Relaxed crystal structures

Cs2KAgCl6 (Fm-3m), relaxed in r2SCAN+rVV10:
{"group": "Fm-3m", "cell": {"a": 10.768}, "sites": [["Cs", "8c", 0.25, 0.25, 0.25], ["K", "4b", 0.5, 0.5, 0.5], ["Ag", "4a", 0, 0, 0], ["Cl", "24e", 0.2298, 0, 0]]}

AgAlCl5 (C2/m), relaxed in r2SCAN+rVV10:
{"group": "C2/m", "cell": {"a": 13.06, "b": 6.888, "c": 9.125, "beta": 94.55}, "sites": [["Ag", "4i", 0.0912, 0, 0.1552], ["Al", "4i", 0.7477, 0, 0.2394], ["Cl", "4g", 0, 0.2423, 0], ["Cl", "8j", 0.1674, 0.2531, 0.3297], ["Cl", "4i", 0.2717, 0, 0.9935], ["Cl", "4i", 0.9012, 0, 0.3333]]}

AgGaCl5 (P-1), relaxed in r2SCAN+rVV10:
{"group": "P-1", "cell": {"a": 6.807, "b": 7.324, "c": 9.069, "alpha": 81.26, "beta": 83.69, "gamma": 62.86}, "sites": [["Ag", "2i", 0.0616, 0.3084, 0.1599], ["Ga", "2i", 0.2761, 0.0096, 0.7573], ["Cl", "2i", 0.0718, 0.3204, 0.6636], ["Cl", "2i", 0.1823, 0.7991, 0.6593], ["Cl", "2i", 0.2557, 0.4715, 0.9913], ["Cl", "2i", 0.2684, 0.9497, 0.9974], ["Cl", "2i", 0.3751, 0.087, 0.3307]]}

Ag2Ga3Cl13 (P1), relaxed in r2SCAN+rVV10:
{"group": "P1", "cell": {"a": 6.503, "b": 10.143, "c": 9.478, "alpha": 119.66, "beta": 92.31, "gamma": 110.18}, "sites": [["Ag", "1a", 0.25, 0.25, 0], ["Ag", "1a", 0.3552, 0.9573, 0.1359], ["Ga", "1a", 0.1591, 0.3223, 0.4465], ["Ga", "1a", 0.5321, 0.9488, 0.726], ["Ga", "1a", 0.61, 0.6507, 0.1278], ["Cl", "1a", 0.1218, -0.0249, -0.0487], ["Cl", "1a", 0.0348, 0.3195, 0.2172], ["Cl", "1a", 0.5381, 0.2051, 0.8383], ["Cl", "1a", 0.1793, 0.0768, 0.3696], ["Cl", "1a", 0.584, 0.9001, 0.9306], ["Cl", "1a", 0.882, 0.328, 0.5598], ["Cl", "1a", 0.4914, 0.5089, 0.5922], ["Cl", "1a", 0.2302, 0.7633, 0.5333], ["Cl", "1a", 0.8581, 0.9939, 0.6669], ["Cl", "1a", 0.2648, 0.4752, -0.0487], ["Cl", "1a", 0.5788, 0.8917, 0.2886], ["Cl", "1a", -0.1359, 0.6599, -0.0093], ["Cl", "1a", 0.6527, 0.5534, 0.2782]]}

Ag3Zn2Cl10 (R-3), relaxed in r2SCAN+rVV10:
{"group": "R-3", "cell": {"a": 7.475, "c": 26.769}, "sites": [["Ag", "9e", 0.5, 0, 0], ["Zn", "6c", 0, 0, 0.0868], ["Cl", "6c", 0, 0, 0.3822], ["Cl", "6c", 0, 0, 0.1672], ["Cl", "18f", 0.3345, 0.1332, 0.0583]]}

CsAgCl3 (I4/mmm), relaxed in HSE06+D3:
{"group": "I4/mmm", "cell": {"a": 7.16, "c": 10.811}, "sites": [["Cs", "4d", 0, 0.5, 0.25], ["Ag", "2a", 0, 0, 0], ["Ag", "2b", 0, 0, 0.5], ["Cl", "8h", 0.2317, 0.2317, 0], ["Cl", "4e", 0, 0, 0.2768]]}

Ag2IrCl6 (R-3), relaxed in r2SCAN+rVV10:
{"group": "R-3", "cell": {"a": 6.424, "c": 16.354}, "sites": [["Ag", "6c", 0, 0, 0.2426], ["Ir", "3a", 0, 0, 0], ["Cl", "18f", 0.0145, 0.4018, 0.7485]]}
